Relaxed point defects in InTe2Li2 (P-3m1)

Each is one defect in a periodic cell, named by the atoms that it adds and removes. Nearby atoms may have rearranged, and its site needn't be the most stable one. Unless it was free, the lattice is the bulk crystal's, which may come from another functional.

One interstitial H atom (HIn8Li16Te16), relaxed in r2SCAN with the lattice free:
41
Lattice="4.5168 7.8794 -0.0142 0 -0.0274 15.0581 0.0004 -15.7312 -15.0297" pbc="T T T"
Li 2.329 -9.082 -10.319
Li 0.003 -12.956 -10.237
Te 2.256 -6.459 -9.365
Te 0.002 -10.314 -9.345
In 0.003 -15.688 -7.488
In 2.231 -11.689 -7.495
Te 0.003 -13.039 -5.668
Te 2.213 -9.119 -5.649
Li 2.206 -6.462 -4.766
Li 0.002 -10.464 -4.621
Li 0.002 -5.207 -2.93
Li 0.003 -13.178 -2.821
Li 2.271 -9.149 -2.8
Li 2.251 -1.269 -2.814
Te 2.169 -6.497 -2.004
Te 2.352 1.382 -2.018
Te 0.002 -10.516 -1.806
Te 0.002 -2.628 -1.831
H 0.003 -14.894 -0.194
In 0.002 -7.78 -0.168
In 2.392 -4.194 0.001
In 2.129 3.685 -0.014
In 0.002 -0.757 0.276
Te 0.002 -5.233 1.839
Te 2.258 -9.194 1.911
Te 2.264 -1.314 1.896
Te 0.002 -13.001 2.048
Li 2.286 -6.559 2.845
Li 2.235 1.321 2.831
Li 0.002 -10.484 2.914
Li 0.002 -2.68 2.923
Li 0.002 -5.236 4.672
Li 2.193 -1.23 4.725
Te 0.002 -2.64 5.705
Te 2.266 1.392 5.679
In 0.002 -7.753 7.519
In 2.29 -3.837 7.549
Te 0.002 -5.084 9.322
Te 2.308 -1.267 9.395
Li 2.316 1.39 10.278
Li 0.002 -2.477 10.362
